Relaxed point defects in GeS (P213)

Each is one defect in a periodic cell, named by the atoms that it adds and removes. Nearby atoms may have rearranged, and its site needn't be the most stable one. Unless it was free, the lattice is the bulk crystal's, which may come from another functional.

N in place of one S atom (Ge24NS23, charge -1), loosely relaxed in r2SCAN+rVV10:
48
Lattice="-5.639 -5.639 5.639 -5.639 5.639 5.639 -5.639 0 -11.278" pbc="T T T"
S -8.053 -2.395 -7.913
S -8.875 0.409 -6.14
Ge -5.504 0.106 -5.681
Ge -8.415 2.739 -5.676
Ge -8.481 -2.931 -5.613
Ge -11.174 -0.082 -5.534
S -11.725 2.214 -5.056
S -5.106 -0.424 -3.394
S -10.86 5.108 -3.366
S -10.681 -0.614 -3.285
Ge -11.294 -2.867 -2.875
Ge -2.836 -0.087 -2.848
Ge -11.36 2.822 -2.779
Ge -8.257 -0.328 -2.725
Ge -5.997 -2.647 -2.609
S -8.048 3.311 -2.364
S -13.605 -2.416 -2.327
N -7.729 -2.04 -2.074
S -8.883 -5 -0.645
S -14.578 0.402 -0.539
S -3.298 0.423 -0.547
S -8.973 0.589 -0.503
Ge -8.329 -2.581 -0.342
Ge -5.628 0.085 0.014
Ge -11.265 0.163 0.032
Ge -8.434 2.845 -0.038
S -11.728 -3.233 0.465
S -6.105 2.4 0.5
S -6.067 -3.252 0.552
S -11.857 2.41 0.635
S -10.87 -0.429 2.331
S -5.225 -0.423 2.323
Ge -11.363 -2.751 2.775
Ge -5.71 -2.749 2.821
Ge -8.544 -0.078 2.795
Ge -2.884 -0.088 2.838
Ge -14.189 -0.014 2.764
Ge -5.667 2.866 2.796
S -8.06 -2.398 3.3
S -7.987 3.237 3.339
S -8.913 0.422 5.116
Ge -8.44 -2.921 5.606
Ge -8.383 2.711 5.639
Ge -5.617 5.593 5.615
Ge -11.253 0.098 5.668
S -6.138 -3.393 6.12
S -10.78 -0.464 7.942
Ge -8.464 -0.106 8.464

N in place of one S atom (Ge24NS23, charge +1), relaxed in r2SCAN+rVV10:
48
Lattice="-5.639 -5.639 5.639 -5.639 5.639 5.639 -5.639 0 -11.278" pbc="T T T"
S -7.929 -2.058 -8.189
Ge -9.575 -2.561 -6.537
S -8.621 0.606 -6.152
Ge -5.37 0.173 -5.907
Ge -8.28 2.942 -5.677
Ge -10.915 0.033 -5.584
S -11.505 2.34 -5.116
S -5.137 -0.521 -3.618
S -8.029 -3.209 -3.513
S -10.728 5.217 -3.405
S -10.558 -0.506 -3.279
Ge -2.849 -0.184 -2.942
Ge -11.24 -2.758 -2.849
Ge -11.258 2.943 -2.822
Ge -5.723 2.711 -2.745
Ge -5.883 -2.702 -2.643
Ge -8.241 -0.261 -2.479
S -8.089 2.851 -2.391
S -13.519 -2.144 -2.306
N -7.775 -2.246 -2.055
S -8.63 -5.214 -0.799
S -3.305 0.357 -0.639
S -14.629 0.825 -0.579
Ge -8.254 -2.931 -0.192
S -8.95 0.111 -0.202
Ge -5.624 0.099 -0.073
Ge -8.525 2.556 -0.061
Ge -16.875 0.018 -0.037
Ge -11.252 -0.355 0.3
S -11.502 -3.024 0.419
S -6.151 2.401 0.429
S -5.83 -3.241 0.522
S -5.233 -0.292 2.265
Ge -13.968 -0.235 2.54
S -10.873 -0.501 2.625
Ge -5.676 -2.546 2.729
Ge -2.827 0.215 2.727
Ge -5.636 2.848 2.756
Ge -8.477 -0.091 2.926
S -7.955 -2.466 3.258
S -7.954 3.158 3.308
S -8.673 0.309 5.26
Ge -8.497 -2.977 5.539
Ge -11.053 0.038 5.732
Ge -8.23 2.679 5.675
S -6.229 -3.352 6.189
S -10.799 -0.411 8.029
Ge -8.49 0.114 8.456

N in place of one S atom (Ge24NS23, atomic moments summing to 0.7 μB), loosely relaxed in r2SCAN+rVV10:
48
Lattice="-5.639 -5.639 5.639 -5.639 5.639 5.639 -5.639 0 -11.278" pbc="T T T"
S -8.071 -2.436 -7.888
S -8.848 0.376 -6.126
Ge -5.522 0.154 -5.723
Ge -8.413 2.72 -5.688
Ge -11.261 5.582 -5.653
Ge -8.525 -2.978 -5.608
Ge -11.164 -0.074 -5.548
S -11.695 2.223 -5.05
S -5.181 -0.394 -3.357
S -10.739 -0.613 -3.275
S -10.885 5.091 -3.344
Ge -11.313 -2.904 -2.89
Ge -6.155 -2.466 -2.788
Ge -2.853 -0.128 -2.79
Ge -11.363 2.797 -2.755
Ge -8.371 -0.26 -2.714
S -13.643 -2.458 -2.362
S -8.05 3.283 -2.354
N -7.845 -2.045 -2.146
S -8.874 -5.027 -0.627
S -14.56 0.348 -0.518
S -3.293 0.411 -0.519
S -8.963 0.568 -0.473
Ge -8.324 -2.607 -0.362
Ge -5.638 0.094 0.018
Ge -8.424 2.848 -0.018
Ge -11.243 0.101 0.06
S -6.002 -3.227 0.332
S -11.698 -3.195 0.462
S -6.104 2.396 0.525
S -11.831 2.403 0.638
S -5.222 -0.419 2.312
S -10.882 -0.376 2.373
Ge -5.7 -2.754 2.673
Ge -11.356 -2.73 2.798
Ge -8.513 -0.1 2.79
Ge -2.872 -0.124 2.846
Ge -14.208 -0.048 2.772
Ge -5.714 2.896 2.819
S -8.049 -2.448 3.203
S -8.06 3.209 3.382
S -8.849 0.362 5.125
Ge -8.417 -2.913 5.533
Ge -11.212 0.047 5.619
Ge -8.372 2.656 5.698
S -6.112 -3.374 6.075
S -10.836 -0.427 7.941
Ge -8.496 -0.128 8.459
